Relaxed structures from a DFT study of Rh on Nb's site at the top of the slip by 1/2[1-11] on (110) in Nb (Im-3m)

They can include metastable forms and reference structures, such as a clean host or a free molecule. Learned potentials proposed many of the starting structures, and made any amorphous part.

A guest at one site (Nb107Rh), relaxed in r2SCAN with the slip held:
108
Lattice="7.6295 -5.3949 0 1.9074 10.7897 0 -1.4305 0 21.1812" pbc="T T T"
Nb 5.722 -4.049 1.073
Nb 4.773 -1.356 1.073
Nb 7.629 -1.355 1.09
Nb 1.914 -1.348 1.075
Nb 0.963 1.348 1.073
Nb 3.821 1.346 1.099
Nb 6.675 1.349 1.105
Nb 2.857 4.049 1.108
Nb 8.58 4.045 1.079
Nb 5.713 4.055 1.104
Nb 1.905 6.745 1.097
Nb 4.761 6.751 1.08
Nb 3.816 -2.7 3.401
Nb 6.694 -2.711 3.429
Nb 0.004 -0.002 3.413
Nb 2.87 0.006 3.427
Nb 5.733 -0.016 3.447
Nb 1.915 2.704 3.434
Nb 7.619 2.694 3.434
Nb 0.949 5.397 3.443
Nb 6.672 5.387 3.427
Nb 2.847 8.102 3.435
Nb 4.765 2.7 3.457
Nb 3.8 5.413 3.453
Nb 5.708 -4.04 5.717
Nb 1.932 -1.36 5.722
Nb 0.972 1.33 5.741
Nb 8.567 4.066 5.745
Nb 4.791 -1.368 5.755
Nb 7.641 -1.367 5.767
Nb 3.836 1.344 5.768
Nb 6.682 1.347 5.779
Nb 2.846 4.054 5.782
Nb 5.698 4.051 5.772
Nb 1.891 6.766 5.773
Nb 4.75 6.755 5.762
Rh 0.004 0.001 7.922
Nb 2.882 0.002 8.041
Nb 6.662 5.382 8.043
Nb 6.731 -2.847 8.093
Nb 3.819 -2.703 8.072
Nb 5.738 -0.08 8.124
Nb 1.92 2.69 8.11
Nb 4.763 2.698 8.12
Nb 7.616 2.709 8.11
Nb 0.948 5.399 8.137
Nb 3.79 5.48 8.128
Nb 2.81 8.243 8.094
Nb 5.253 -2.663 10.542
Nb 1.373 0.007 10.473
Nb 8.178 5.379 10.468
Nb 4.285 8.067 10.542
Nb 4.236 0.026 10.572
Nb 7.125 0.032 10.624
Nb 3.329 2.698 10.611
Nb 6.206 2.707 10.608
Nb 0.462 2.755 10.609
Nb 2.402 5.353 10.625
Nb 5.299 5.386 10.569
Nb 1.444 8.017 10.608
Nb 3.326 -1.354 12.911
Nb 6.18 -1.341 12.93
Nb -0.484 1.342 12.884
Nb 2.369 1.334 12.919
Nb 5.231 1.354 12.945
Nb 1.428 4.041 12.939
Nb 4.307 4.044 12.944
Nb 7.167 4.06 12.908
Nb 0.479 6.745 12.937
Nb 3.357 6.736 12.928
Nb 6.212 6.751 12.904
Nb 2.388 9.447 12.884
Nb 5.246 -2.697 15.224
Nb 1.427 0.002 15.227
Nb 4.283 0.004 15.245
Nb 0.479 2.698 15.239
Nb 5.253 5.392 15.239
Nb 8.11 5.393 15.22
Nb 1.432 8.092 15.233
Nb 4.289 8.092 15.223
Nb 7.146 0.002 15.258
Nb 3.341 2.697 15.265
Nb 6.197 2.698 15.259
Nb 2.388 5.393 15.259
Nb 3.337 -1.347 17.576
Nb 6.199 -1.346 17.589
Nb -0.475 1.349 17.574
Nb 5.243 1.35 17.611
Nb 2.381 1.354 17.595
Nb 1.429 4.049 17.604
Nb 4.291 4.045 17.608
Nb 7.153 4.041 17.587
Nb 0.478 6.741 17.597
Nb 3.34 6.744 17.587
Nb 6.203 6.739 17.573
Nb 2.384 9.441 17.57
Nb 5.249 -2.705 19.913
Nb 1.435 -0.001 19.916
Nb 4.29 -0.003 19.939
Nb 7.146 0.002 19.938
Nb 0.477 2.698 19.93
Nb 3.336 2.701 19.947
Nb 6.196 2.698 19.94
Nb 2.38 5.401 19.943
Nb 5.247 5.394 19.926
Nb 8.112 5.392 19.91
Nb 1.431 8.096 19.922
Nb 4.295 8.091 19.91

A guest at one site (Nb107Rh), relaxed in r2SCAN with the slip held:
108
Lattice="7.6295 -5.3949 0 1.9074 10.7897 0 -1.4305 0 21.1812" pbc="T T T"
Nb 5.729 -4.051 1.099
Nb 4.769 -1.35 1.063
Nb 7.636 -1.354 1.098
Nb 1.905 -1.344 1.099
Nb 0.956 1.348 1.092
Nb 6.673 1.344 1.098
Nb 3.809 1.353 1.099
Nb 2.86 4.049 1.089
Nb 5.719 4.046 1.091
Nb 8.581 4.044 1.088
Nb 1.907 6.744 1.089
Nb 4.77 6.75 1.097
Nb 3.818 -2.692 3.438
Nb 6.678 -2.705 3.425
Nb 0.006 0.015 3.438
Nb 2.858 0.006 3.424
Nb 5.721 -0.006 3.438
Nb 1.899 2.682 3.439
Nb 4.766 2.696 3.436
Nb 7.636 2.703 3.436
Nb 0.953 5.388 3.436
Nb 3.809 5.39 3.435
Nb 6.677 5.396 3.436
Nb 2.863 8.101 3.435
Nb 5.742 -4.052 5.737
Nb 7.64 -1.381 5.74
Nb 1.897 -1.314 5.741
Nb 4.769 -1.348 5.741
Rh 0.956 1.347 5.718
Nb 6.673 1.34 5.743
Nb 3.793 1.354 5.736
Nb 2.857 4.043 5.744
Nb 8.587 4.048 5.743
Nb 1.908 6.745 5.744
Nb 4.769 6.753 5.744
Nb 5.721 4.046 5.752
Nb 0.011 0.004 8.045
Nb 3.809 -2.683 8.063
Nb 6.679 -2.707 8.073
Nb 2.859 0.008 8.075
Nb 5.728 -0.015 8.062
Nb 1.899 2.696 8.05
Nb 4.764 2.687 8.078
Nb 7.635 2.702 8.079
Nb 0.953 5.379 8.078
Nb 3.808 5.39 8.08
Nb 6.68 5.405 8.078
Nb 2.86 8.108 8.078
Nb 5.236 -2.696 10.581
Nb 1.432 -0.006 10.558
Nb 4.301 -0.001 10.58
Nb 7.145 0.012 10.578
Nb 0.474 2.702 10.56
Nb 3.336 2.686 10.568
Nb 6.206 2.708 10.58
Nb 2.375 5.384 10.585
Nb 5.239 5.39 10.579
Nb 8.112 5.404 10.564
Nb 1.439 8.1 10.586
Nb 4.296 8.082 10.577
Nb 3.337 -1.347 12.926
Nb 6.197 -1.348 12.926
Nb -0.474 1.349 12.921
Nb 2.38 1.349 12.922
Nb 5.242 1.353 12.928
Nb 1.428 4.043 12.918
Nb 4.29 4.046 12.928
Nb 7.158 4.045 12.924
Nb 0.477 6.742 12.929
Nb 3.339 6.74 12.928
Nb 6.201 6.741 12.927
Nb 2.386 9.443 12.921
Nb 5.245 -2.698 15.244
Nb 1.43 0 15.242
Nb 4.289 -0.001 15.246
Nb 7.15 0.001 15.246
Nb 0.476 2.699 15.244
Nb 3.339 2.7 15.246
Nb 6.199 2.697 15.248
Nb 2.385 5.395 15.246
Nb 5.247 5.395 15.245
Nb 8.107 5.395 15.244
Nb 1.43 8.09 15.246
Nb 4.293 8.092 15.247
Nb 3.337 -1.347 17.595
Nb 6.199 -1.35 17.591
Nb -0.477 1.349 17.595
Nb 5.243 1.348 17.598
Nb 2.381 1.353 17.591
Nb 1.431 4.049 17.593
Nb 4.291 4.046 17.595
Nb 7.154 4.042 17.594
Nb 0.478 6.743 17.593
Nb 3.34 6.745 17.598
Nb 6.201 6.74 17.592
Nb 2.385 9.441 17.592
Nb 5.247 -2.701 19.935
Nb 1.431 0.001 19.935
Nb 4.293 0 19.931
Nb 7.149 -0.001 19.936
Nb 0.479 2.703 19.929
Nb 3.335 2.697 19.937
Nb 6.199 2.698 19.94
Nb 2.382 5.395 19.938
Nb 5.246 5.397 19.935
Nb 8.105 5.388 19.928
Nb 1.432 8.094 19.936
Nb 4.294 8.092 19.93

A guest at one site (Nb107Rh), relaxed in r2SCAN with the slip held:
108
Lattice="7.6295 -5.3949 0 1.9074 10.7897 0 -1.4305 0 21.1812" pbc="T T T"
Nb 5.725 -4.049 1.086
Nb 4.768 -1.354 1.095
Nb 7.629 -1.354 1.093
Nb 1.906 -1.347 1.088
Nb 0.948 1.334 1.11
Nb 3.813 1.344 1.095
Nb 6.681 1.356 1.094
Nb 2.855 4.04 1.094
Nb 5.722 4.051 1.095
Nb 8.587 4.059 1.108
Nb 4.771 6.75 1.095
Nb 1.909 6.75 1.094
Nb 3.815 -2.699 3.418
Nb 6.689 -2.73 3.42
Rh -0.001 0.001 3.414
Nb 2.837 -0.002 3.417
Nb 5.716 -0.013 3.423
Nb 1.91 2.697 3.425
Nb 4.768 2.697 3.428
Nb 7.626 2.699 3.423
Nb 0.953 5.395 3.424
Nb 3.821 5.407 3.422
Nb 6.701 5.395 3.416
Nb 2.849 8.126 3.42
Nb 5.724 -4.047 5.726
Nb 4.773 -1.356 5.721
Nb 7.631 -1.357 5.73
Nb 1.908 -1.348 5.727
Nb 0.95 1.334 5.709
Nb 3.814 1.342 5.73
Nb 6.68 1.356 5.73
Nb 2.854 4.04 5.731
Nb 5.722 4.053 5.728
Nb 8.589 4.06 5.708
Nb 4.765 6.75 5.72
Nb 1.905 6.754 5.728
Nb 3.813 -2.699 8.088
Nb 6.685 -2.702 8.068
Nb 0.002 -0.001 8.063
Nb 2.858 -0.006 8.061
Nb 5.723 -0.005 8.072
Nb 1.913 2.692 8.079
Nb 4.77 2.698 8.077
Nb 7.625 2.707 8.077
Nb 0.953 5.395 8.078
Nb 3.814 5.399 8.071
Nb 6.681 5.402 8.06
Nb 2.849 8.095 8.067
Nb 5.248 -2.696 10.578
Nb 1.428 0.002 10.575
Nb 4.288 0.003 10.575
Nb 7.151 -0.001 10.582
Nb 0.475 2.7 10.578
Nb 3.338 2.701 10.581
Nb 6.201 2.693 10.581
Nb 2.384 5.395 10.582
Nb 5.248 5.391 10.575
Nb 8.107 5.393 10.575
Nb 1.432 8.092 10.578
Nb 4.29 8.09 10.577
Nb 3.337 -1.349 12.928
Nb 6.198 -1.349 12.929
Nb -0.478 1.348 12.927
Nb 2.385 1.348 12.927
Nb 5.245 1.349 12.931
Nb 1.431 4.045 12.932
Nb 4.291 4.047 12.929
Nb 7.153 4.047 12.93
Nb 0.478 6.742 12.932
Nb 3.34 6.745 12.928
Nb 6.198 6.744 12.928
Nb 2.384 9.443 12.925
Nb 5.245 -2.698 15.249
Nb 1.43 0.001 15.248
Nb 5.247 5.394 15.249
Nb 1.43 8.093 15.249
Nb 4.291 8.092 15.25
Nb 4.289 -0.002 15.253
Nb 7.152 0 15.252
Nb 0.477 2.699 15.25
Nb 3.338 2.697 15.25
Nb 6.2 2.696 15.252
Nb 2.385 5.396 15.254
Nb 8.108 5.395 15.25
Nb 6.198 -1.35 17.602
Nb 3.338 -1.349 17.596
Nb 2.383 1.346 17.601
Nb -0.475 1.351 17.597
Nb 5.247 1.351 17.604
Nb 1.43 4.044 17.604
Nb 4.292 4.048 17.602
Nb 7.152 4.044 17.598
Nb 0.479 6.745 17.602
Nb 3.336 6.743 17.596
Nb 6.2 6.743 17.6
Nb 2.383 9.442 17.601
Nb 5.251 -2.703 19.946
Nb 1.424 0.002 19.945
Nb 4.289 -0.003 19.944
Nb 7.151 0.001 19.938
Nb 0.478 2.695 19.938
Nb 3.337 2.696 19.936
Nb 6.196 2.7 19.937
Nb 2.386 5.398 19.943
Nb 5.252 5.393 19.945
Nb 8.107 5.394 19.944
Nb 1.427 8.099 19.945
Nb 4.293 8.092 19.914

A guest at one site (Nb107Rh), relaxed in r2SCAN with the slip held:
108
Lattice="7.6295 -5.3949 0 1.9074 10.7897 0 -1.4305 0 21.1812" pbc="T T T"
Nb 5.751 -4.046 1.077
Nb 7.639 -1.378 1.078
Nb 1.898 -1.32 1.079
Nb 4.769 -1.348 1.081
Rh 0.955 1.349 1.081
Nb 3.786 1.349 1.079
Nb 6.667 1.339 1.081
Nb 2.861 4.045 1.081
Nb 5.721 4.046 1.079
Nb 8.583 4.046 1.079
Nb 1.907 6.744 1.079
Nb 4.776 6.753 1.081
Nb 3.816 -2.693 3.405
Nb 6.677 -2.7 3.411
Nb 0.007 0.013 3.388
Nb 2.859 0.003 3.412
Nb 5.719 -0.005 3.406
Nb 1.901 2.685 3.391
Nb 4.767 2.694 3.409
Nb 7.636 2.704 3.41
Nb 0.951 5.389 3.409
Nb 3.809 5.388 3.41
Nb 6.679 5.398 3.409
Nb 2.862 8.098 3.41
Nb 5.73 -4.047 5.721
Nb 7.635 -1.353 5.722
Nb 1.901 -1.344 5.722
Nb 4.767 -1.349 5.747
Nb 0.953 1.349 5.719
Nb 6.674 1.346 5.723
Nb 3.807 1.351 5.72
Nb 2.863 4.047 5.73
Nb 5.723 4.046 5.73
Nb 8.583 4.046 5.73
Nb 1.907 6.743 5.73
Nb 4.77 6.745 5.723
Nb 3.815 -2.696 8.08
Nb 6.681 -2.7 8.075
Nb -0.001 -0.004 8.079
Nb 2.858 0.003 8.074
Nb 5.721 -0.004 8.081
Nb 1.909 2.703 8.08
Nb 4.768 2.696 8.076
Nb 7.628 2.699 8.074
Nb 0.95 5.398 8.076
Nb 3.814 5.393 8.075
Nb 6.677 5.393 8.075
Nb 2.864 8.091 8.075
Nb 5.246 -2.697 10.582
Nb 1.43 -0.002 10.583
Nb 4.289 -0.001 10.583
Nb 7.152 0.001 10.583
Nb 0.476 2.698 10.585
Nb 3.339 2.698 10.584
Nb 6.199 2.699 10.584
Nb 2.387 5.395 10.585
Nb 5.246 5.396 10.582
Nb 8.105 5.394 10.586
Nb 1.43 8.091 10.583
Nb 4.293 8.092 10.582
Nb 3.337 -1.348 12.933
Nb 6.199 -1.348 12.932
Nb -0.476 1.349 12.936
Nb 5.243 1.348 12.937
Nb 2.381 1.351 12.932
Nb 1.431 4.047 12.934
Nb 4.292 4.047 12.933
Nb 7.154 4.044 12.934
Nb 0.477 6.741 12.933
Nb 3.34 6.744 12.936
Nb 6.202 6.743 12.933
Nb 2.383 9.44 12.933
Nb 5.247 -2.698 15.257
Nb 1.429 0 15.257
Nb 4.291 0.001 15.251
Nb 7.15 0 15.258
Nb 0.479 2.701 15.255
Nb 3.337 2.697 15.258
Nb 6.199 2.7 15.26
Nb 2.384 5.393 15.26
Nb 5.246 5.397 15.258
Nb 8.106 5.391 15.255
Nb 1.432 8.092 15.258
Nb 4.291 8.091 15.251
Nb 6.205 -1.352 17.611
Nb 3.34 -1.348 17.579
Nb -0.476 1.347 17.612
Nb 5.241 1.347 17.608
Nb 2.377 1.351 17.612
Nb 1.431 4.046 17.603
Nb 4.289 4.046 17.602
Nb 7.15 4.046 17.602
Nb 0.476 6.743 17.602
Nb 3.341 6.748 17.607
Nb 6.207 6.741 17.609
Nb 2.381 9.444 17.61
Nb 5.245 -2.697 19.934
Nb 1.431 -0.001 19.936
Nb 4.289 -0.004 19.944
Nb 7.15 -0.006 19.94
Nb 3.334 2.693 19.941
Nb 6.204 2.705 19.939
Nb 2.38 5.389 19.939
Nb 5.25 5.4 19.938
Nb 1.433 8.098 19.938
Nb 4.294 8.097 19.945
Nb 0.469 2.682 19.959
Nb 8.114 5.409 19.957

A guest at one site (Nb107Rh), relaxed in r2SCAN with the slip held:
108
Lattice="7.6295 -5.3949 0 1.9074 10.7897 0 -1.4305 0 21.1812" pbc="T T T"
Nb 1.917 -1.334 1.048
Nb 5.726 -4.041 1.064
Nb 7.627 -1.353 1.063
Nb 4.769 -1.348 1.072
Nb 0.955 1.349 1.07
Nb 3.808 1.334 1.05
Nb 6.672 1.345 1.066
Nb 2.858 4.04 1.066
Nb 5.716 4.04 1.066
Nb 8.586 4.05 1.065
Nb 4.771 6.75 1.067
Nb 1.911 6.75 1.066
Nb 3.809 -2.694 3.404
Nb 6.676 -2.698 3.436
Nb 0.008 -0.003 3.403
Nb 2.861 0 3.404
Nb 5.715 0.004 3.404
Nb 1.912 2.693 3.405
Nb 4.769 2.697 3.411
Nb 7.631 2.697 3.413
Nb 0.951 5.393 3.408
Nb 3.814 5.394 3.412
Nb 6.679 5.396 3.407
Nb 2.861 8.094 3.409
Nb 5.722 -4.047 5.737
Nb 1.906 -1.351 5.734
Nb 4.767 -1.348 5.73
Nb 7.629 -1.348 5.736
Nb 0.956 1.348 5.73
Nb 3.816 1.35 5.734
Nb 6.674 1.347 5.731
Nb 2.86 4.046 5.73
Nb 5.721 4.045 5.727
Nb 8.585 4.048 5.73
Nb 1.908 6.746 5.728
Nb 4.77 6.745 5.73
Nb 3.814 -2.698 8.083
Nb 6.677 -2.699 8.082
Nb 0.002 0 8.082
Nb 2.861 0.001 8.083
Nb 5.721 0.001 8.083
Nb 1.909 2.698 8.083
Nb 4.769 2.697 8.082
Nb 7.629 2.697 8.083
Nb 0.953 5.393 8.081
Nb 3.815 5.394 8.083
Nb 6.676 5.396 8.08
Nb 2.859 8.093 8.082
Nb 5.245 -2.696 10.589
Nb 1.431 -0.001 10.588
Nb 4.29 0 10.589
Nb 7.152 -0.001 10.591
Nb 0.478 2.698 10.587
Nb 3.34 2.697 10.589
Nb 6.199 2.698 10.588
Nb 2.384 5.396 10.588
Nb 5.246 5.397 10.59
Nb 8.107 5.394 10.588
Nb 1.43 8.093 10.589
Nb 4.29 8.091 10.588
Nb 3.336 -1.348 12.94
Nb 6.199 -1.348 12.934
Nb -0.475 1.348 12.94
Nb 5.244 1.347 12.941
Nb 2.385 1.351 12.937
Nb 1.429 4.045 12.941
Nb 4.291 4.044 12.943
Nb 7.154 4.048 12.94
Nb 0.478 6.745 12.944
Nb 3.339 6.744 12.941
Nb 6.199 6.743 12.935
Nb 2.383 9.44 12.937
Nb 5.245 -2.697 15.235
Nb 1.431 0 15.267
Nb 4.284 0.003 15.268
Nb 7.15 -0.002 15.264
Nb 0.483 2.694 15.267
Nb 3.338 2.696 15.262
Nb 6.198 2.698 15.258
Nb 2.384 5.395 15.259
Nb 5.248 5.397 15.263
Nb 8.113 5.391 15.267
Nb 1.43 8.092 15.26
Nb 4.287 8.097 15.266
Nb 6.195 -1.353 17.607
Nb 3.337 -1.349 17.6
Nb -0.477 1.348 17.599
Nb 2.375 1.334 17.623
Nb 5.242 1.345 17.605
Nb 1.428 4.04 17.604
Nb 4.288 4.04 17.604
Nb 7.157 4.05 17.605
Nb 3.341 6.749 17.605
Nb 6.202 6.748 17.608
Nb 0.483 6.75 17.605
Nb 2.391 9.456 17.621
Nb 5.245 -2.697 19.926
Rh 1.431 0 19.926
Nb 4.264 0 19.926
Nb 7.144 -0.012 19.925
Nb 0.487 2.67 19.926
Nb 3.338 2.697 19.927
Nb 6.199 2.697 19.926
Nb 2.384 5.395 19.926
Nb 5.253 5.406 19.927
Nb 8.134 5.395 19.926
Nb 1.43 8.093 19.926
Nb 4.282 8.12 19.926
